Relaxed point defects in Ga4SSe3 (Cm)

Each is one defect in a periodic cell, named by the atoms that it adds and removes. Nearby atoms may have rearranged, and its site needn't be the most stable one. Unless it was free, the lattice is the bulk crystal's, which may come from another functional.

Se in place of one Ga atom (Ga23S6Se19, charge -3), loosely relaxed in r2SCAN+rVV10:
48
Lattice="-4.2891 3.711 -7.9879 2.1379 -7.4219 -7.9843 -8.565 -3.711 7.9806" pbc="T T T"
Ga -1.827 -3.694 -14.683
Se -5.257 -5.553 -10.57
Se -2.182 -3.719 -10.363
Se -5.381 -1.871 -10.29
Ga -7.545 -5.603 -9.697
Ga -1.079 -5.584 -9.193
Ga -4.265 0.016 -9.171
Ga -4.332 -3.774 -9.138
Se -7.718 -5.967 -7.493
Ga -1.055 -5.54 -6.772
Ga -1.095 -1.878 -6.825
Ga -4.267 0.029 -6.753
Ga -4.374 -7.201 -6.685
Ga -4.322 -3.829 -6.684
Ga -7.609 -1.936 -6.669
S -2.105 -3.702 -5.81
Se 1.141 -5.562 -5.683
Se -5.365 -1.844 -5.655
Se -5.393 1.855 -5.651
Se -2.118 -7.419 -5.632
Se -2.121 -0.056 -5.647
Se -5.122 -5.5 -5.253
S -8.796 -7.853 -5.175
Se -8.655 -3.471 -5.232
S -4.303 -7.345 -2.416
Se -7.481 -5.58 -2.367
Se -4.271 -3.694 -2.359
Se -1.066 -1.847 -2.381
Se -7.423 -9.299 -2.264
Se -7.503 -1.792 -2.264
S -10.732 -3.712 -2.237
S -4.292 0.014 -2.216
Ga -6.284 -7.413 -1.152
Ga -3.279 -5.638 -1.15
Ga -9.666 -5.542 -1.244
Ga -6.428 -3.707 -1.199
Ga -9.746 -1.787 -1.193
Ga -3.216 -1.81 -1.205
Ga -6.426 0.118 -1.14
Ga -6.426 -3.679 1.214
Ga -3.218 -1.856 1.196
Ga -6.194 -7.403 1.291
Ga -9.779 -1.585 1.26
S -4.305 -3.652 2.184
Se -7.531 -5.563 2.303
Se -7.535 -1.785 2.289
Se -6.489 -3.849 5.266
Ga -8.403 -3.753 6.826

Se in place of one Ga atom (Ga23S6Se19, charge -5), loosely relaxed in r2SCAN+rVV10:
48
Lattice="-4.2891 3.711 -7.9879 2.1379 -7.4219 -7.9843 -8.565 -3.711 7.9806" pbc="T T T"
Ga -2.01 -3.773 -14.674
Se -5.157 -5.57 -10.693
Se -5.163 -1.842 -10.654
Se -2.064 -3.714 -10.292
Ga -7.42 -5.392 -9.808
Ga -4.298 -3.703 -9.28
Ga -4.232 -0.06 -9.281
Ga -0.924 -5.579 -9.136
Se -7.36 -5.263 -7.532
Ga -5.243 -4.022 -7.032
Ga -8.031 -1.988 -6.858
Ga -4.371 -0.23 -6.871
Ga -1.06 -1.954 -6.775
Ga -4.388 -7.238 -6.674
Ga -1.059 -5.503 -6.714
S -2.141 -3.707 -5.879
Se -5.627 -1.955 -5.76
Se -2.123 -7.49 -5.688
Se -2.232 -0.116 -5.67
Se -5.367 1.693 -5.743
S -8.712 -7.628 -5.455
Se 1.035 -5.751 -5.431
Se -4.887 -5.488 -5.208
Se -8.715 -3.436 -5.033
S -4.223 -7.212 -2.487
Se -10.726 -0.011 -2.524
Se -4.258 -3.618 -2.43
Se -7.428 -9.246 -2.323
Se -7.389 -5.573 -2.311
Se -1.009 -1.812 -2.339
Se -7.489 -1.733 -2.273
S -10.638 -3.654 -2.198
S -4.274 0.064 -2.171
Ga -2.991 -5.502 -1.252
Ga -9.547 -5.502 -1.189
Ga -6.372 -3.671 -1.208
Ga -3.207 -1.796 -1.247
Ga -9.677 -1.763 -1.141
Ga -6.411 0.152 -1.141
Ga -5.701 -6.682 -0.668
Ga -3.237 -1.92 1.146
Ga -6.455 -3.711 1.2
Ga -9.818 -1.766 1.312
Ga -6.232 -7.669 1.48
S -4.371 -3.629 2.19
Se -7.58 -1.817 2.329
Se -7.514 -5.57 2.356
Ga -8.508 -3.587 6.83

Se in place of one Ga atom (Ga23S6Se19, charge +2, atomic moments summing to 0.6 μB), loosely relaxed in r2SCAN+rVV10:
48
Lattice="-4.2891 3.711 -7.9879 2.1379 -7.4219 -7.9843 -8.565 -3.711 7.9806" pbc="T T T"
Ga -2.134 -3.731 -14.75
Se -5.41 -5.438 -10.404
Se -2.125 -3.672 -10.442
Se -5.367 -1.824 -10.411
Ga -7.589 -5.554 -9.221
Ga -1.045 -5.489 -9.23
Ga -4.233 -3.617 -9.234
Ga -4.252 0.014 -9.218
Se -4.218 -7.309 -6.925
Ga -7.618 -5.64 -6.793
Ga -1.035 -5.44 -6.802
Ga -4.2 -3.631 -6.81
Ga -7.526 -1.869 -6.766
Ga -1.081 -1.867 -6.758
Ga -4.305 -0.022 -6.779
S -8.595 -7.442 -5.696
Se -2.171 -7.397 -5.677
Se -5.319 -5.598 -5.675
S -2.147 -3.707 -5.721
Se 1.06 -5.599 -5.566
Se -8.55 -3.76 -5.551
Se -5.376 -1.886 -5.578
Se -5.39 1.839 -5.582
Se -2.2 -0.044 -5.545
Se -7.472 -9.258 -2.414
Se -7.473 -5.532 -2.374
Se -4.301 -3.718 -2.402
Se -1.068 -1.85 -2.407
Se -10.718 -0.024 -2.402
S -4.275 -7.416 -2.251
Se -7.509 -1.887 -2.288
S -10.686 -3.683 -2.223
S -4.185 0.027 -2.245
Ga -6.352 0.091 -1.7
Ga -6.389 -7.408 -1.22
Ga -3.221 -5.59 -1.22
Ga -9.646 -5.525 -1.22
Ga -3.2 -1.885 -1.231
Ga -6.379 -3.747 -1.124
Ga -9.711 -1.858 -1.131
Ga -6.401 -7.466 1.217
Ga -3.216 -1.988 1.196
Ga -6.402 -3.757 1.312
Ga -9.685 -1.869 1.306
S -4.274 -3.751 2.297
Se -7.494 -5.643 2.416
Se -7.601 -2.044 2.599
Ga -8.583 -3.704 6.766

Se in place of one Ga atom (Ga23S6Se19, charge -2, atomic moments summing to 0.6 μB), relaxed in r2SCAN+rVV10:
48
Lattice="-4.2891 3.711 -7.9879 2.1379 -7.4219 -7.9843 -8.565 -3.711 7.9806" pbc="T T T"
Ga -1.941 -3.74 -14.609
Se -5.2 -5.533 -10.609
Se -2.143 -3.699 -10.385
Se -5.375 -1.828 -10.328
Ga -7.432 -5.548 -9.677
Ga -1.077 -5.581 -9.207
Ga -4.294 -3.72 -9.207
Ga -4.238 0.017 -9.163
Se -7.46 -6.066 -7.447
Ga -4.336 -7.285 -6.758
Ga -1.07 -5.549 -6.778
Ga -4.306 -3.759 -6.764
Ga -1.117 -1.893 -6.791
Ga -7.616 -1.915 -6.679
Ga -4.27 0.001 -6.744
S -2.157 -3.736 -5.791
Se -5.438 1.825 -5.656
Se -2.15 -7.403 -5.604
Se 1.094 -5.558 -5.629
Se -5.377 -1.857 -5.638
Se -2.144 -0.082 -5.586
Se -5.352 -5.512 -5.517
Se -8.639 -3.522 -5.302
S -8.797 -7.824 -5.212
Se -10.752 -0.079 -2.604
S -4.286 -7.339 -2.357
Se -7.471 -5.568 -2.354
Se -4.274 -3.692 -2.391
Se -7.423 -9.282 -2.275
Se -7.515 -1.8 -2.291
Se -1.04 -1.811 -2.312
S -4.267 0.023 -2.267
S -10.709 -3.7 -2.224
Ga -3.254 -5.589 -1.153
Ga -9.657 -5.533 -1.225
Ga -6.419 -3.689 -1.201
Ga -3.236 -1.798 -1.223
Ga -6.395 0.096 -1.208
Ga -6.312 -7.398 -1.134
Ga -9.718 -1.802 -1.148
Ga -6.432 -3.698 1.222
Ga -3.281 -1.862 1.191
Ga -6.249 -7.404 1.311
Ga -9.789 -1.686 1.309
S -4.32 -3.662 2.214
Se -7.544 -5.571 2.341
Se -7.526 -1.798 2.306
Ga -8.425 -3.695 6.882

Se in place of one Ga atom (Ga23S6Se19, charge -4, atomic moments summing to 0.5 μB), loosely relaxed in r2SCAN+rVV10:
48
Lattice="-4.2891 3.711 -7.9879 2.1379 -7.4219 -7.9843 -8.565 -3.711 7.9806" pbc="T T T"
Ga -1.974 -3.732 -14.632
Se -5.148 -5.583 -10.714
Se -5.288 -1.831 -10.494
Se -2.099 -3.693 -10.338
Ga -7.393 -5.458 -9.808
Ga -4.306 -3.734 -9.268
Ga -4.24 -0.008 -9.246
Ga -0.996 -5.543 -9.127
Se -7.27 -5.403 -7.537
Ga -5.185 -4.073 -7.012
Ga -1.068 -1.936 -6.796
Ga -4.323 -0.132 -6.838
Ga -4.359 -7.223 -6.662
Ga -1.063 -5.464 -6.702
Ga -7.858 -1.904 -6.728
S -2.153 -3.675 -5.876
Se -5.548 -1.936 -5.77
Se -2.088 -7.447 -5.655
Se -2.186 -0.089 -5.65
Se -5.347 1.752 -5.688
Se 1.091 -5.619 -5.53
S -8.682 -7.625 -5.415
Se -4.873 -5.497 -5.156
Se -8.697 -3.45 -5.108
Se -10.728 -0.033 -2.563
S -4.273 -7.289 -2.475
Se -7.445 -5.538 -2.391
Se -4.246 -3.631 -2.4
Se -7.382 -9.195 -2.266
Se -7.469 -1.755 -2.251
Se -1.017 -1.775 -2.339
S -10.671 -3.646 -2.223
S -4.24 0.061 -2.18
Ga -3.205 -5.575 -1.189
Ga -9.594 -5.485 -1.219
Ga -6.368 -3.7 -1.205
Ga -9.681 -1.766 -1.151
Ga -3.194 -1.791 -1.207
Ga -6.172 -7.271 -1.074
Ga -6.393 0.166 -1.137
Ga -6.416 -3.71 1.205
Ga -3.21 -1.882 1.19
Ga -9.8 -1.74 1.303
Ga -6.2 -7.47 1.372
S -4.345 -3.594 2.244
Se -7.51 -5.557 2.339
Se -7.547 -1.82 2.301
Ga -8.442 -3.633 6.868

Se in place of one S atom (Ga24S5Se19, charge -2), loosely relaxed in r2SCAN+rVV10:
48
Lattice="-4.2891 3.711 -7.9879 2.1379 -7.4219 -7.9843 -8.565 -3.711 7.9806" pbc="T T T"
Ga -2.253 -3.659 -14.653
Se -3.348 -2.067 -13.152
Se -5.297 -5.568 -10.36
Se -5.291 -1.817 -10.406
Se -2.081 -3.745 -10.311
Ga -7.487 -5.457 -9.232
Ga -4.25 -3.685 -9.216
Ga -4.238 0.049 -9.211
Ga -0.893 -5.532 -9.095
Ga -7.701 -1.93 -6.902
Ga -4.301 -7.485 -6.765
Ga -7.529 -5.502 -6.787
Ga -4.26 -3.714 -6.79
Ga -1.056 -1.898 -6.773
Ga -4.312 -0.057 -6.796
Ga -0.994 -5.594 -6.646
S -2.148 -3.725 -5.768
Se -8.568 -7.434 -5.654
Se -5.435 -1.896 -5.674
Se -2.184 -7.495 -5.573
Se -5.346 -5.588 -5.633
Se -8.63 -3.725 -5.563
Se -2.182 -0.056 -5.587
Se -5.396 1.759 -5.601
Se -7.601 -5.438 -2.59
S -4.097 -7.441 -2.475
Se -4.265 -3.672 -2.451
Se -7.477 -1.779 -2.424
Se -7.372 -9.091 -2.323
Se -1.037 -1.77 -2.341
Se -10.724 0.031 -2.297
S -10.69 -3.669 -2.233
S -4.203 0.067 -2.168
Ga -3.226 -5.607 -1.319
Ga -6.436 -3.743 -1.306
Ga -9.601 -5.514 -1.239
Ga -9.613 -1.856 -1.208
Ga -3.211 -1.821 -1.222
Ga -6.341 0.012 -1.201
Ga -6.061 -6.883 -1.072
Ga -6.431 -3.846 1.125
Ga -6.589 -7.73 1.205
Ga -9.64 -1.913 1.217
Ga -3.252 -1.923 1.202
S -4.326 -3.773 2.152
Se -7.498 -5.639 2.386
Se -7.493 -1.942 2.371
Ga -8.605 -3.545 6.853

Se in place of one S atom (Ga24S5Se19, charge -4), loosely relaxed in r2SCAN+rVV10:
48
Lattice="-4.2891 3.711 -7.9879 2.1379 -7.4219 -7.9843 -8.565 -3.711 7.9806" pbc="T T T"
Ga -2.144 -3.791 -14.755
Se -5.12 -1.858 -10.795
Se -1.929 -3.745 -10.512
Se -5.321 -5.526 -10.321
Ga -4.26 -0.115 -9.351
Ga -4.073 -3.562 -9.343
Ga -0.969 -5.551 -9.16
Ga -7.101 -4.721 -8.73
Ga -5.314 -3.616 -7.272
Ga -4.456 -0.199 -6.925
Ga -4.324 -7.409 -6.776
Ga -1.122 -2.052 -6.788
Ga -8.036 -1.943 -6.83
Ga -1.116 -5.491 -6.739
Ga -7.695 -5.702 -6.592
S -2.157 -3.759 -5.762
Se -5.365 -5.55 -5.656
Se -5.644 -1.86 -5.656
Se -2.252 -0.166 -5.699
Se -5.423 1.732 -5.723
Se -2.16 -7.441 -5.645
Se 1.057 -5.651 -5.61
Se -8.644 -7.663 -5.456
Se -8.642 -3.967 -5.118
Se -4.289 -3.567 -2.584
Se -1.04 -1.829 -2.358
Se -10.608 0.018 -2.362
Se -7.326 -9.256 -2.257
Se -7.34 -5.591 -2.254
Se -7.448 -1.845 -2.327
S -4.111 -7.234 -2.223
S -10.612 -3.744 -2.227
S -4.223 0.073 -2.209
Ga -3.238 -1.848 -1.262
Ga -9.57 -5.583 -1.226
Ga -2.868 -5.259 -1.185
Ga -6.259 -3.68 -1.189
Ga -9.655 -1.833 -1.23
Ga -6.368 0.056 -1.209
Ga -6.089 -7.369 -1.059
Ga -6.367 -3.708 1.241
Ga -9.705 -1.98 1.193
Ga -3.322 -1.962 1.172
Ga -6.225 -7.476 1.356
Se -7.487 -5.597 2.339
S -4.388 -3.585 2.4
Se -7.553 -1.873 2.372
Ga -8.376 -3.742 6.788

S in place of one Ga atom (Ga23S7Se18, charge +1), loosely relaxed in r2SCAN+rVV10:
48
Lattice="-4.2891 3.711 -7.9879 2.1379 -7.4219 -7.9843 -8.565 -3.711 7.9806" pbc="T T T"
Ga -2.115 -3.707 -14.839
Se -5.267 -5.505 -10.382
Se -5.363 -1.832 -10.411
Se -2.047 -3.615 -10.156
Ga -7.487 -5.529 -9.256
Ga -4.194 0.053 -9.321
Ga -1.066 -5.744 -9.212
Ga -4.376 -3.618 -9.113
Ga -4.358 0.02 -6.898
Ga -4.289 -7.405 -6.774
Ga -7.516 -5.566 -6.81
Ga -1.051 -5.63 -6.783
Ga -7.531 -1.84 -6.771
Ga -4.351 -3.676 -6.7
Ga -1.095 -1.867 -6.399
S -8.582 -7.403 -5.809
S -2.171 -3.775 -5.79
Se -2.196 0.068 -5.68
Se -2.163 -7.443 -5.574
Se -5.39 -5.573 -5.57
Se 1.087 -5.588 -5.604
Se -8.555 -3.723 -5.566
Se -5.378 -1.788 -5.579
Se -5.347 1.876 -5.642
Se -1.128 -1.835 -2.458
Se -10.686 0.056 -2.479
Se -7.51 -9.267 -2.446
Se -4.37 -3.745 -2.396
Se -7.512 -1.828 -2.423
S -4.223 -7.406 -2.307
S -10.731 -3.671 -2.299
S -4.313 -0.039 -2.306
Se -7.62 -5.596 -2.16
Ga -9.732 -1.909 -1.333
Ga -6.274 -7.524 -1.238
Ga -3.222 -5.577 -1.226
Ga -3.251 -1.843 -1.248
Ga -6.4 0.01 -1.229
Ga -6.455 -3.573 -1.129
S -9.145 -6.424 -0.716
Ga -9.632 -1.76 1.091
Ga -6.365 -7.489 1.192
Ga -3.234 -1.872 1.2
Ga -6.38 -3.627 1.281
S -4.267 -3.706 2.251
Se -7.414 -5.59 2.369
Se -7.543 -1.812 2.402
Ga -8.544 -3.721 6.674

S in place of one Ga atom (Ga23S7Se18, charge -1), loosely relaxed in r2SCAN+rVV10:
48
Lattice="-4.2891 3.711 -7.9879 2.1379 -7.4219 -7.9843 -8.565 -3.711 7.9806" pbc="T T T"
Ga -2.106 -3.746 -14.737
Se -5.446 -5.381 -10.636
Se -2.074 -3.665 -10.423
Se -5.381 -1.755 -10.42
Ga -4.265 -3.639 -9.37
Ga -7.509 -5.49 -9.258
Ga -4.257 0.04 -9.18
Ga -1.078 -5.532 -9.137
S -5.065 -7.456 -7.513
Ga -4.192 -3.752 -6.945
Ga -7.532 -5.567 -6.825
Ga -7.536 -1.86 -6.767
Ga -4.281 -0.07 -6.757
Ga -1.121 -5.656 -6.705
Ga -1.09 -1.896 -6.717
Se -5.215 -5.832 -5.97
S -8.536 -7.411 -5.782
S -2.175 -3.752 -5.782
Se -5.354 -2.006 -5.652
Se -2.193 -7.412 -5.552
Se 1.087 -5.61 -5.578
Se -5.344 1.8 -5.612
Se -8.551 -3.737 -5.55
Se -2.205 -0.073 -5.531
Se -7.499 -9.246 -2.357
Se -7.503 -1.861 -2.395
S -4.305 -7.366 -2.273
Se -7.457 -5.484 -2.269
Se -4.327 -3.67 -2.319
Se -1.093 -1.817 -2.349
Se -10.659 -0.045 -2.313
S -10.688 -3.665 -2.178
S -4.255 0.058 -2.249
Ga -6.459 0.208 -1.631
Ga -6.376 -7.406 -1.182
Ga -3.238 -5.57 -1.212
Ga -9.659 -5.503 -1.171
Ga -3.249 -1.798 -1.135
Ga -6.424 -3.609 -1.028
Ga -9.589 -1.871 -1.041
Ga -6.4 -7.486 1.239
Ga -3.295 -1.785 1.302
Ga -6.46 -3.619 1.433
Ga -9.49 -1.893 1.409
S -4.242 -3.737 2.259
Se -7.489 -5.671 2.404
Se -7.611 -2.124 2.871
Ga -8.549 -3.684 6.788

S in place of one Ga atom (Ga23S7Se18, charge -3), relaxed in r2SCAN+rVV10:
48
Lattice="-4.2891 3.711 -7.9879 2.1379 -7.4219 -7.9843 -8.565 -3.711 7.9806" pbc="T T T"
Se -2.204 -3.72 -10.417
Se -5.402 -5.558 -10.336
Se -5.384 -1.858 -10.299
Ga -7.755 -5.537 -9.609
Ga -1.096 -5.572 -9.228
Ga -4.3 0.031 -9.161
Ga -4.302 -3.717 -9.123
S -8.41 -5.595 -7.551
Ga -10.289 -7.353 -6.791
Ga -1.034 -5.549 -6.8
Ga -1.071 -1.939 -6.818
Ga -4.318 -7.284 -6.672
Ga -4.283 -3.808 -6.694
Ga -7.599 -1.941 -6.656
Ga -4.312 0.04 -6.743
Se 1.183 -5.572 -5.755
S -2.1 -3.753 -5.773
Se -2.138 -0.113 -5.653
Se -2.103 -7.393 -5.596
Se -5.44 -5.531 -5.6
Se -5.352 -1.853 -5.636
Se -5.395 1.875 -5.645
S -8.725 -7.858 -5.246
Se -8.709 -3.325 -5.122
Se -10.753 -0.146 -2.668
S -4.33 -7.284 -2.515
Se -7.544 -5.53 -2.439
Se -4.29 -3.714 -2.352
Se -1.116 -1.874 -2.427
Se -7.438 -9.295 -2.297
Se -7.501 -1.804 -2.276
S -4.317 0.031 -2.263
S -10.737 -3.686 -2.172
Ga -6.329 -7.332 -1.24
Ga -3.29 -5.658 -1.152
Ga -9.687 -5.569 -1.244
Ga -6.454 -3.723 -1.196
Ga -3.251 -1.792 -1.224
Ga -9.711 -1.793 -1.144
Ga -6.396 0.047 -1.112
Ga -5.972 -7.558 1.152
Ga -6.425 -3.761 1.222
Ga -3.209 -1.83 1.19
Ga -9.738 -1.758 1.336
S -4.283 -3.64 2.147
Se -7.513 -5.647 2.267
Se -7.482 -1.857 2.335
Ga -8.466 -3.792 6.776

S in place of one Ga atom (Ga23S7Se18, charge -5), loosely relaxed in r2SCAN+rVV10:
48
Lattice="-4.2891 3.711 -7.9879 2.1379 -7.4219 -7.9843 -8.565 -3.711 7.9806" pbc="T T T"
Ga -1.967 -3.773 -14.643
Se -5.179 -5.507 -11.051
Se -2.173 -3.748 -10.325
Se -5.411 -1.908 -10.338
Ga -4.159 -0.058 -9.277
Ga -1.078 -5.58 -9.179
Ga -4.554 -3.979 -9.228
Ga -7.113 -5.113 -8.955
S -4.993 -7.306 -7.915
Ga -4.313 -0.065 -6.886
Ga -1.182 -5.677 -6.758
Ga -4.474 -4.04 -6.776
Ga -1.183 -1.966 -6.801
Ga -7.594 -1.906 -6.798
Ga -7.568 -5.768 -6.58
S -2.219 -3.803 -5.804
Se -2.308 -7.432 -5.679
Se -5.397 -1.899 -5.744
Se -5.364 1.769 -5.708
Se 1.046 -5.63 -5.636
Se -2.249 -0.135 -5.595
Se -8.699 -3.642 -5.525
S -8.672 -7.652 -5.302
Se -5.559 -5.411 -5.208
Se -7.586 -1.999 -2.62
S -4.113 -0.011 -2.363
Se -7.426 -9.34 -2.276
S -4.392 -7.301 -2.294
Se -7.537 -5.541 -2.26
S -10.702 -3.747 -2.262
Se -4.285 -3.622 -2.334
Se -0.942 -1.794 -2.301
Se -10.403 0.213 -2.188
Ga -6.394 0.038 -1.99
Ga -6.377 -7.413 -1.189
Ga -3.295 -5.597 -1.227
Ga -9.765 -5.524 -1.228
Ga -6.477 -3.597 -1.161
Ga -3.152 -1.796 -1.176
Ga -8.976 -1.1 -0.692
Ga -6.442 -7.463 1.214
Ga -3.309 -1.773 1.238
Ga -6.528 -3.563 1.313
Ga -9.568 -1.875 1.551
S -4.32 -3.704 2.145
Se -7.575 -5.63 2.313
Se -7.554 -2.067 2.816
Ga -8.262 -3.669 6.884

S in place of one Ga atom (Ga23S7Se18, charge -2, atomic moments summing to 0.6 μB), loosely relaxed in r2SCAN+rVV10:
48
Lattice="-4.2891 3.711 -7.9879 2.1379 -7.4219 -7.9843 -8.565 -3.711 7.9806" pbc="T T T"
Ga -1.907 -3.761 -14.628
Se -5.346 -5.536 -10.392
Se -2.168 -3.705 -10.382
Se -5.337 -1.829 -10.365
Ga -7.645 -5.464 -9.601
Ga -1.092 -5.576 -9.195
Ga -4.277 0.042 -9.171
Ga -4.291 -3.687 -9.143
S -8.309 -5.67 -7.54
Ga -1.072 -5.567 -6.765
Ga -7.546 -1.88 -6.806
Ga -1.078 -1.939 -6.785
Ga -4.342 -7.296 -6.693
Ga -4.293 -3.805 -6.71
Ga -4.292 0.009 -6.745
S -2.12 -3.746 -5.757
Se 1.128 -5.557 -5.684
Se -2.133 -7.44 -5.6
Se -5.383 -5.532 -5.558
Se -8.542 -3.673 -5.567
Se -5.38 -1.862 -5.645
Se -2.141 -0.111 -5.611
Se -5.428 1.812 -5.591
S -8.748 -7.818 -5.233
Se -10.744 -0.091 -2.573
S -4.33 -7.268 -2.49
Se -7.53 -5.53 -2.441
Se -4.296 -3.655 -2.425
Se -1.08 -1.826 -2.366
Se -7.442 -9.315 -2.282
Se -7.532 -1.808 -2.315
S -10.702 -3.665 -2.162
S -4.307 0.028 -2.234
Ga -6.342 -7.362 -1.258
Ga -3.247 -5.565 -1.272
Ga -9.656 -5.544 -1.223
Ga -6.443 -3.706 -1.234
Ga -3.242 -1.8 -1.216
Ga -9.694 -1.782 -1.104
Ga -6.411 0.044 -1.14
Ga -6.293 -7.414 1.166
Ga -6.432 -3.728 1.195
Ga -3.241 -1.892 1.206
Ga -9.756 -1.744 1.368
S -4.31 -3.732 2.179
Se -7.487 -1.858 2.35
Se -7.501 -5.596 2.357
Ga -8.445 -3.732 6.884

S in place of one Ga atom (Ga23S7Se18, charge -4, atomic moments summing to 0.5 μB), loosely relaxed in r2SCAN+rVV10:
48
Lattice="-4.2891 3.711 -7.9879 2.1379 -7.4219 -7.9843 -8.565 -3.711 7.9806" pbc="T T T"
Ga -2.053 -3.749 -14.688
Se -5.303 -5.446 -10.867
Se -2.132 -3.728 -10.355
Se -5.367 -1.887 -10.315
Ga -1.068 -5.583 -9.176
Ga -4.377 -3.88 -9.215
Ga -4.16 -0.011 -9.24
Ga -7.22 -5.283 -9.054
S -5.085 -7.43 -7.873
Ga -4.437 -3.975 -6.751
Ga -7.593 -1.893 -6.768
Ga -1.182 -1.935 -6.789
Ga -4.316 -0.014 -6.836
Ga -1.176 -5.671 -6.748
Ga -7.438 -5.644 -6.619
S -2.219 -3.784 -5.813
Se -2.355 -7.424 -5.719
Se -5.392 -1.878 -5.722
S -8.596 -7.525 -5.563
Se 1.036 -5.615 -5.602
Se -8.695 -3.698 -5.559
Se -5.375 1.814 -5.624
Se -2.255 -0.12 -5.54
Se -5.507 -5.404 -5.213
Se -7.549 -2.018 -2.684
Se -0.989 -1.822 -2.35
Se -7.449 -9.318 -2.341
S -4.323 -7.348 -2.251
Se -7.517 -5.54 -2.275
Se -4.263 -3.651 -2.321
S -4.16 -0.003 -2.341
S -10.695 -3.699 -2.235
Se -10.469 0.106 -2.154
Ga -6.433 0.025 -1.93
Ga -6.378 -7.428 -1.205
Ga -3.249 -5.599 -1.193
Ga -9.745 -5.483 -1.221
Ga -6.457 -3.598 -1.166
Ga -3.162 -1.798 -1.165
Ga -8.998 -1.312 -0.766
Ga -6.468 -7.473 1.199
Ga -6.515 -3.552 1.314
Ga -3.306 -1.768 1.26
Ga -9.535 -1.948 1.518
S -4.309 -3.709 2.173
Se -7.56 -5.622 2.308
Se -7.557 -2.084 2.843
Ga -8.389 -3.698 6.836

S in place of one Se atom (Ga24S7Se17, charge -2), loosely relaxed in r2SCAN+rVV10:
48
Lattice="-4.2891 3.711 -7.9879 2.1379 -7.4219 -7.9843 -8.565 -3.711 7.9806" pbc="T T T"
Ga -2.123 -3.745 -14.753
Se -5.257 -5.506 -10.328
Se -1.969 -3.58 -10.306
Se -5.253 -1.876 -10.29
Ga -7.426 -5.524 -9.186
Ga -4.163 0.021 -9.175
Ga -1.075 -5.5 -9.134
Ga -4.056 -3.651 -9.092
Ga -4.238 -7.453 -6.794
Ga -7.514 -5.602 -6.762
Ga -1.621 -1.976 -6.834
Ga -7.518 -1.838 -6.779
Ga -1.166 -5.612 -6.678
Ga -4.139 -3.765 -6.668
Ga -4.254 0.009 -6.735
S -8.577 -7.436 -5.77
S -2.168 -7.517 -5.713
Se -5.367 -5.649 -5.588
Se 1.072 -5.596 -5.633
Se -8.621 -3.712 -5.631
Se -5.355 -1.876 -5.599
Se -5.433 1.854 -5.592
S -2.207 -4.007 -5.391
Se -2.203 0.126 -5.45
Se -7.258 -5.63 -2.724
Se -4.21 -3.681 -2.414
S -10.759 -3.593 -2.394
Se -7.475 -1.844 -2.409
Se -1.046 -1.841 -2.361
Se -10.656 0.065 -2.412
Se -7.468 -9.288 -2.333
S -4.185 -7.421 -2.223
S -4.236 0.062 -2.226
Ga -6.35 -7.359 -1.29
Ga -6.446 -3.807 -1.332
Ga -9.663 -1.89 -1.267
Ga -3.164 -5.56 -1.224
Ga -3.211 -1.794 -1.223
Ga -6.351 0.009 -1.233
Ga -9.307 -5.152 -1.142
Ga -6.534 -3.86 1.103
Ga -6.5 -7.383 1.156
Ga -9.682 -1.89 1.179
Ga -3.288 -1.893 1.2
S -4.359 -3.742 2.171
Se -7.679 -5.631 2.299
Se -7.481 -1.916 2.28
Ga -8.505 -3.715 6.774

S in place of one Se atom (Ga24S7Se17, charge -4), loosely relaxed in r2SCAN+rVV10:
48
Lattice="-4.2891 3.711 -7.9879 2.1379 -7.4219 -7.9843 -8.565 -3.711 7.9806" pbc="T T T"
Ga -2.175 -3.834 -14.765
Se -2.001 -3.706 -10.574
Se -5.303 -5.377 -10.277
Ga -4.317 -0.097 -9.438
Ga -1.06 -5.461 -9.188
Ga -4.051 -3.116 -9.143
Ga -7.364 -5.398 -8.998
Ga -4.539 -0.376 -7.034
Ga -8.005 -1.989 -6.89
Ga -1.196 -1.972 -6.856
Ga -1.147 -5.504 -6.759
Ga -4.357 -4.166 -6.845
Ga -4.464 -7.338 -6.651
Ga -7.486 -5.653 -6.514
S -8.64 -7.591 -5.764
Se -5.59 -2.123 -5.774
Se -2.217 -7.428 -5.661
S -2.154 -3.713 -5.715
Se -2.346 -0.134 -5.744
Se -5.427 1.666 -5.744
Se 1.021 -5.681 -5.615
S -5.556 -5.875 -5.262
Se -8.662 -4.025 -5.157
Se -0.988 -5.454 -2.959
Se -4.31 -3.579 -2.553
Se -1.085 -1.749 -2.438
Se -7.399 -9.192 -2.292
Se -7.364 -5.564 -2.282
S -10.642 -3.667 -2.286
Se -7.442 -1.752 -2.321
Se -10.624 0.113 -2.268
S -4.093 -7.344 -2.12
S -4.32 0.116 -2.133
Ga -9.64 -5.562 -1.299
Ga -3.262 -1.804 -1.274
Ga -2.846 -5.231 -1.224
Ga -6.315 -3.646 -1.194
Ga -9.615 -1.855 -1.213
Ga -6.135 -7.333 -1.063
Ga -6.458 0.207 -1.102
Ga -6.38 -3.737 1.235
Ga -9.728 -1.971 1.197
Ga -3.315 -1.944 1.161
Ga -6.27 -7.501 1.345
Se -7.524 -5.62 2.322
S -4.347 -3.633 2.335
Se -7.597 -1.953 2.399
Ga -8.53 -3.684 6.781
